Relaxed point defects in RuO4 (P-43n)

Each is one defect in a periodic cell, named by the atoms that it adds and removes. Nearby atoms may have rearranged, and its site needn't be the most stable one. Unless it was free, the lattice is the bulk crystal's, which may come from another functional.

S in place of one Ru atom (O64Ru15S, atomic moments summing to 1.8 μB), loosely relaxed in r2SCAN+rVV10:
80
Lattice="8.3081 8.3081 0 8.3081 0 -8.3081 0 8.3081 -8.3081" pbc="T T T"
O 11.305 11.647 -15.815
O 13.575 13.44 -15.651
O 9.295 9.262 -15.628
O 15.641 15.644 -15.648
O 11.481 9.287 -13.582
O 13.445 15.646 -13.573
O 9.29 7.203 -13.431
O 7.326 9.419 -13.433
O 9.28 11.351 -13.443
O 13.413 11.494 -13.449
O 11.475 13.449 -13.424
O 15.655 13.569 -13.442
Ru 8.314 6.232 -12.463
Ru 8.308 10.386 -12.464
Ru 12.453 12.469 -12.465
O 9.285 5.268 -11.481
O 7.329 7.195 -11.492
O 9.289 9.417 -11.496
O 7.34 11.353 -11.481
O 15.644 11.353 -11.476
O 11.486 11.496 -11.489
O 13.437 13.434 -11.496
O 9.277 13.571 -11.482
O 5.137 9.274 -11.354
O 13.44 9.269 -11.356
O 11.484 15.646 -11.353
O 11.48 7.327 -11.341
Ru 4.155 8.308 -10.385
Ru 12.463 8.302 -10.382
O 5.123 7.326 -9.417
O 13.436 7.325 -9.415
O 3.184 9.29 -9.422
O 11.497 9.288 -9.417
O 7.191 5.118 -9.29
O 9.292 7.35 -9.297
O 7.33 9.277 -9.278
O 15.665 9.296 -9.271
O 5.273 11.479 -9.275
O 9.415 11.496 -9.292
O 13.565 11.477 -9.279
O 7.207 13.43 -9.285
O 11.353 13.442 -9.277
O 9.283 15.641 -9.28
O 9.466 3.342 -9.123
O 11.311 4.948 -9.12
S 10.387 4.144 -8.316
Ru 6.221 4.152 -8.31
Ru 0.009 8.307 -8.302
Ru 8.315 8.307 -8.316
Ru 6.239 12.46 -8.306
Ru 10.382 12.464 -8.311
O 9.466 4.953 -7.513
O 7.195 3.188 -7.332
O 5.258 5.136 -7.339
O 7.357 7.319 -7.344
O 9.281 9.283 -7.34
O 7.202 11.49 -7.321
O 11.347 11.479 -7.342
O 9.42 13.432 -7.325
O 3.19 7.327 -7.199
O 11.488 7.324 -7.192
O 5.125 9.291 -7.203
O 13.427 9.284 -7.202
Ru 4.156 8.312 -6.234
Ru 12.46 8.307 -6.23
O 5.137 7.347 -5.262
O 11.483 9.277 -5.261
O 5.135 3.183 -5.129
O 3.184 5.121 -5.14
O 7.343 5.258 -5.14
O 9.292 7.19 -5.131
O 7.333 9.415 -5.115
O 9.273 11.355 -5.13
Ru 4.15 4.147 -4.161
Ru 8.31 6.227 -4.159
Ru 8.309 10.387 -4.146
O 3.171 3.166 -3.205
O 5.107 5.119 -3.172
O 7.328 7.195 -3.192
O 9.293 9.427 -3.172

S in place of one Ru atom (O64Ru15S, charge +2), loosely relaxed in r2SCAN+rVV10:
80
Lattice="8.3081 8.3081 0 8.3081 0 -8.3081 0 8.3081 -8.3081" pbc="T T T"
O 9.296 9.296 -15.686
O 15.65 15.656 -15.654
O 13.47 13.396 -15.602
O 11.248 11.911 -15.531
O 11.458 9.323 -13.571
O 13.403 15.636 -13.579
O 15.652 13.589 -13.45
O 9.3 7.213 -13.437
O 7.359 9.414 -13.432
O 9.298 11.362 -13.421
O 13.455 11.463 -13.398
O 11.49 13.384 -13.444
Ru 8.332 6.231 -12.471
Ru 8.328 10.384 -12.45
Ru 12.476 12.441 -12.436
O 9.311 5.239 -11.521
O 7.374 7.189 -11.467
O 9.305 9.417 -11.477
O 7.347 11.351 -11.478
O 15.659 11.369 -11.455
O 13.436 13.448 -11.488
O 9.303 13.563 -11.525
O 5.121 9.268 -11.351
O 11.518 11.481 -11.445
O 11.471 15.635 -11.362
O 11.477 7.279 -11.306
O 13.411 9.249 -11.343
Ru 4.146 8.284 -10.386
Ru 12.452 8.274 -10.357
O 11.258 4.762 -9.371
O 5.12 7.298 -9.43
O 13.44 7.317 -9.384
O 3.183 9.255 -9.397
O 11.477 9.255 -9.393
O 7.26 5.157 -9.27
O 7.32 9.28 -9.305
O 15.647 9.279 -9.308
O 5.216 11.503 -9.281
O 9.401 11.536 -9.285
O 13.635 11.501 -9.286
O 11.36 13.464 -9.263
O 9.27 15.629 -9.305
O 9.259 7.321 -9.225
O 7.13 13.488 -9.219
O 9.602 3.081 -8.887
Ru 6.294 4.161 -8.306
S 10.416 4.172 -8.313
Ru 8.275 8.336 -8.289
Ru 6.177 12.467 -8.279
Ru 10.385 12.484 -8.3
O 9.554 5.229 -7.742
O 7.298 3.186 -7.357
O 5.329 5.111 -7.308
O 7.29 7.385 -7.306
O 9.235 9.329 -7.332
O 7.156 11.492 -7.322
O 11.352 11.488 -7.345
O 9.426 13.452 -7.307
O 3.169 7.37 -7.2
O 11.458 7.38 -7.217
O 5.115 9.321 -7.182
O 13.429 9.307 -7.181
Ru 4.133 8.347 -6.22
Ru 12.441 8.33 -6.227
O 7.349 5.269 -5.164
O 9.311 7.191 -5.172
O 5.097 7.368 -5.242
O 11.475 9.3 -5.246
O 5.154 3.192 -5.134
O 3.214 5.14 -5.137
O 7.361 9.423 -5.093
O 9.305 11.362 -5.092
Ru 4.19 4.176 -4.164
Ru 8.332 6.232 -4.191
Ru 8.329 10.396 -4.115
O 3.222 3.209 -3.167
O 5.165 5.153 -3.199
O 7.369 7.206 -3.211
O 9.304 9.437 -3.131
Ru 8.311 8.305 -0.029

S in place of one Ru atom (O64Ru15S, charge -1, atomic moments summing to 0.9 μB), loosely relaxed in r2SCAN+rVV10:
80
Lattice="8.3081 8.3081 0 8.3081 0 -8.3081 0 8.3081 -8.3081" pbc="T T T"
S 8.326 8.308 -16.486
O 9.191 9.158 -15.693
O 15.768 15.76 -15.701
O 11.343 11.446 -15.646
O 13.586 13.478 -15.649
O 11.455 9.273 -13.588
O 13.475 15.649 -13.586
O 9.277 11.347 -13.465
O 15.651 13.577 -13.466
O 9.308 7.188 -13.423
O 7.312 9.425 -13.43
O 13.434 11.488 -13.443
O 11.491 13.436 -13.449
Ru 8.307 6.232 -12.475
Ru 8.313 10.379 -12.48
Ru 12.462 12.464 -12.473
O 9.267 5.255 -11.489
O 7.326 7.203 -11.506
O 9.296 9.407 -11.514
O 15.648 11.334 -11.461
O 7.352 11.354 -11.492
O 11.488 11.494 -11.5
O 13.433 13.437 -11.5
O 9.28 13.591 -11.463
O 11.5 7.341 -11.356
O 5.118 9.27 -11.364
O 13.467 9.277 -11.352
O 11.451 15.653 -11.345
Ru 4.135 8.312 -10.385
Ru 12.485 8.307 -10.385
O 5.108 7.331 -9.417
O 13.444 7.319 -9.426
O 3.185 9.309 -9.425
O 11.515 9.289 -9.415
O 9.425 3.171 -9.306
O 7.21 5.102 -9.294
O 11.359 5.11 -9.265
O 9.282 7.335 -9.289
O 7.338 9.283 -9.284
O 5.267 11.505 -9.268
O 9.412 11.513 -9.295
O 13.582 11.454 -9.292
O 7.202 13.443 -9.3
O 11.341 13.473 -9.288
O 15.842 9.105 -9.168
O 9.12 15.826 -9.175
Ru 6.236 4.131 -8.32
Ru 10.381 4.123 -8.307
Ru 8.311 8.309 -8.315
Ru 6.242 12.49 -8.306
Ru 10.382 12.485 -8.318
O 5.263 5.118 -7.359
O 11.357 11.502 -7.356
O 7.193 3.173 -7.326
O 9.408 5.096 -7.33
O 7.339 7.335 -7.344
O 9.285 9.28 -7.343
O 7.21 11.516 -7.326
O 9.422 13.44 -7.323
O 3.18 7.31 -7.204
O 11.517 7.324 -7.212
O 5.101 9.288 -7.216
O 13.444 9.297 -7.208
Ru 4.132 8.307 -6.245
Ru 12.49 8.305 -6.245
O 5.12 7.347 -5.27
O 11.507 9.273 -5.273
O 5.132 3.183 -5.134
O 3.187 5.126 -5.138
O 7.354 5.254 -5.133
O 9.291 7.205 -5.123
O 7.331 9.414 -5.126
O 9.266 11.367 -5.131
Ru 4.159 4.156 -4.163
Ru 8.312 6.236 -4.152
Ru 8.309 10.383 -4.152
O 3.186 3.184 -3.191
O 5.13 5.129 -3.191
O 7.314 7.198 -3.204
O 9.31 9.421 -3.207

S in place of one Ru atom (O64Ru15S, charge +1, atomic moments summing to 2.6 μB), loosely relaxed in r2SCAN+rVV10:
80
Lattice="8.3081 8.3081 0 8.3081 0 -8.3081 0 8.3081 -8.3081" pbc="T T T"
O 9.289 9.266 -15.655
O 11.191 11.66 -15.719
O 13.485 13.426 -15.656
O 15.634 15.641 -15.66
O 11.471 9.281 -13.579
O 13.442 15.643 -13.576
O 9.283 7.203 -13.436
O 7.328 9.42 -13.432
O 9.282 11.354 -13.435
O 13.42 11.483 -13.433
O 11.484 13.434 -13.407
O 15.646 13.572 -13.45
Ru 8.308 6.229 -12.467
Ru 8.309 10.385 -12.46
Ru 12.465 12.458 -12.444
O 9.288 5.259 -11.497
O 7.331 7.189 -11.487
O 9.287 9.416 -11.491
O 7.339 11.354 -11.478
O 15.65 11.356 -11.477
O 11.5 11.484 -11.466
O 13.448 13.428 -11.479
O 9.273 13.57 -11.471
O 5.135 9.269 -11.355
O 13.436 9.271 -11.359
O 11.482 15.64 -11.354
O 11.474 7.328 -11.343
Ru 4.154 8.301 -10.384
Ru 12.459 8.304 -10.383
O 5.12 7.321 -9.415
O 13.427 7.322 -9.414
O 3.183 9.283 -9.419
O 11.497 9.289 -9.413
O 7.277 5.128 -9.268
O 9.283 7.348 -9.272
O 7.32 9.281 -9.272
O 15.656 9.29 -9.289
O 5.208 11.477 -9.279
O 9.409 11.497 -9.289
O 13.631 11.488 -9.277
O 7.145 13.436 -9.274
O 11.356 13.438 -9.274
O 9.273 15.631 -9.294
O 9.582 3.299 -9.187
O 11.21 4.959 -9.236
Ru 6.293 4.153 -8.304
S 10.385 4.165 -8.324
Ru 8.303 8.316 -8.301
Ru 6.178 12.458 -8.306
Ru 10.384 12.458 -8.307
O 9.56 5.011 -7.462
O 7.277 3.174 -7.34
O 5.326 5.124 -7.33
O 7.345 7.33 -7.327
O 9.269 9.295 -7.329
O 7.145 11.495 -7.323
O 11.353 11.475 -7.343
O 9.418 13.431 -7.327
O 3.186 7.323 -7.201
O 11.488 7.329 -7.202
O 5.112 9.296 -7.203
O 13.433 9.285 -7.207
Ru 4.149 8.31 -6.232
Ru 12.463 8.309 -6.232
O 5.131 7.349 -5.259
O 11.489 9.279 -5.262
O 3.198 5.125 -5.152
O 5.152 3.185 -5.141
O 7.349 5.261 -5.137
O 9.297 7.193 -5.122
O 7.33 9.414 -5.119
O 9.273 11.356 -5.14
Ru 4.165 4.151 -4.175
Ru 8.311 6.231 -4.151
Ru 8.31 10.39 -4.155
O 3.187 3.171 -3.217
O 5.118 5.126 -3.185
O 7.325 7.2 -3.189
O 9.298 9.431 -3.183
Ru 8.308 8.301 -0.011

S in place of one Ru atom (O64Ru15S, charge -2), loosely relaxed in r2SCAN+rVV10:
80
Lattice="8.3081 8.3081 0 8.3081 0 -8.3081 0 8.3081 -8.3081" pbc="T T T"
O 11.243 11.602 -15.774
O 15.646 15.658 -15.652
O 9.281 9.287 -15.64
O 13.547 13.446 -15.644
O 11.47 9.312 -13.564
O 13.441 15.634 -13.568
O 13.43 11.476 -13.453
O 11.493 13.426 -13.451
O 9.291 7.198 -13.425
O 7.33 9.413 -13.439
O 9.277 11.348 -13.444
O 15.654 13.561 -13.436
Ru 8.311 6.226 -12.451
Ru 8.309 10.383 -12.464
Ru 12.458 12.452 -12.481
O 9.28 5.26 -11.473
O 7.328 7.193 -11.475
O 9.289 9.415 -11.488
O 7.339 11.357 -11.483
O 15.653 11.351 -11.452
O 11.481 11.485 -11.499
O 13.438 13.425 -11.509
O 9.289 13.56 -11.51
O 11.476 7.307 -11.355
O 5.132 9.29 -11.353
O 11.479 15.646 -11.355
O 13.426 9.248 -11.342
Ru 4.149 8.316 -10.385
Ru 12.449 8.27 -10.375
O 5.116 7.336 -9.407
O 13.426 7.294 -9.413
O 3.179 9.299 -9.423
O 11.481 9.257 -9.408
O 7.239 5.116 -9.282
O 9.275 7.323 -9.277
O 7.33 9.266 -9.272
O 15.653 9.3 -9.285
O 5.233 11.476 -9.268
O 9.418 11.493 -9.287
O 13.602 11.479 -9.275
O 7.174 13.425 -9.29
O 11.356 13.443 -9.276
O 9.291 15.653 -9.286
O 9.538 3.277 -9.19
O 11.251 4.997 -9.214
S 10.395 4.148 -8.346
Ru 6.271 4.153 -8.304
Ru 8.312 8.293 -8.301
Ru 6.195 12.46 -8.304
Ru 10.387 12.463 -8.307
O 9.547 5.018 -7.485
O 7.221 3.186 -7.31
O 5.29 5.141 -7.344
O 7.34 7.319 -7.326
O 9.291 9.275 -7.334
O 7.176 11.492 -7.323
O 11.357 11.481 -7.338
O 9.418 13.433 -7.326
O 11.494 7.32 -7.195
O 3.167 7.362 -7.208
O 5.106 9.329 -7.202
O 13.429 9.281 -7.204
Ru 4.134 8.349 -6.239
Ru 12.461 8.3 -6.23
O 5.116 7.372 -5.275
O 11.48 9.276 -5.262
O 7.35 5.257 -5.168
O 9.297 7.199 -5.153
O 5.129 3.19 -5.114
O 3.174 5.134 -5.123
O 7.341 9.426 -5.101
O 9.287 11.361 -5.107
Ru 8.323 6.22 -4.19
Ru 4.149 4.164 -4.142
Ru 8.321 10.391 -4.123
O 3.183 3.188 -3.176
O 5.123 5.135 -3.167
O 7.343 7.186 -3.213
O 9.294 9.408 -3.162
Ru 0.01 0.016 -0.006

S in place of one Ru atom (O64Ru15S, charge +4), loosely relaxed in r2SCAN+rVV10:
80
Lattice="8.3081 8.3081 0 8.3081 0 -8.3081 0 8.3081 -8.3081" pbc="T T T"
O 9.324 9.388 -15.732
O 13.41 13.347 -15.611
O 15.701 15.706 -15.643
O 11.226 11.928 -15.509
O 11.467 9.349 -13.579
O 13.394 15.62 -13.589
O 11.483 13.37 -13.471
O 15.639 13.61 -13.453
O 9.285 7.235 -13.449
O 7.377 9.432 -13.443
O 9.308 11.393 -13.409
O 13.456 11.452 -13.388
Ru 8.338 6.234 -12.478
Ru 8.337 10.402 -12.447
Ru 12.47 12.439 -12.44
O 9.339 5.221 -11.565
O 9.311 9.429 -11.476
O 7.347 11.36 -11.473
O 15.657 11.378 -11.469
O 13.422 13.462 -11.502
O 9.316 13.565 -11.528
O 7.405 7.177 -11.433
O 5.144 9.25 -11.373
O 11.515 11.49 -11.44
O 11.481 15.631 -11.358
O 11.471 7.276 -11.308
O 13.389 9.261 -11.347
Ru 4.173 8.275 -10.39
Ru 12.439 8.277 -10.358
O 11.198 4.625 -9.414
O 5.146 7.284 -9.439
O 13.434 7.328 -9.382
O 3.227 9.257 -9.393
O 11.455 9.251 -9.391
O 7.269 5.149 -9.261
O 7.338 9.262 -9.309
O 15.648 9.291 -9.333
O 5.267 11.485 -9.318
O 9.396 11.534 -9.279
O 13.619 11.514 -9.287
O 11.369 13.454 -9.261
O 9.286 15.659 -9.313
O 9.261 7.28 -9.215
O 7.125 13.526 -9.166
O 9.579 3.006 -8.802
S 10.389 4.129 -8.297
Ru 6.28 4.167 -8.301
Ru 8.279 8.316 -8.283
Ru 6.176 12.458 -8.273
Ru 10.383 12.484 -8.296
O 9.552 5.219 -7.788
O 7.274 3.185 -7.344
O 5.316 5.124 -7.308
O 7.284 7.377 -7.297
O 9.238 9.311 -7.331
O 7.156 11.497 -7.308
O 11.342 11.49 -7.327
O 9.423 13.466 -7.313
O 3.139 7.39 -7.205
O 11.449 7.386 -7.228
O 5.134 9.297 -7.182
O 13.428 9.303 -7.182
Ru 4.124 8.348 -6.219
Ru 12.435 8.327 -6.23
O 9.305 7.183 -5.188
O 5.067 7.354 -5.233
O 11.476 9.293 -5.241
O 5.15 3.186 -5.109
O 3.218 5.134 -5.137
O 7.328 5.274 -5.139
O 7.383 9.421 -5.104
O 9.319 11.376 -5.097
Ru 4.183 4.177 -4.151
Ru 8.334 6.236 -4.188
Ru 8.34 10.405 -4.121
O 5.153 5.161 -3.186
O 7.39 7.224 -3.198
O 3.207 3.211 -3.144
O 9.311 9.453 -3.128
Ru 0.026 0.038 -0.05
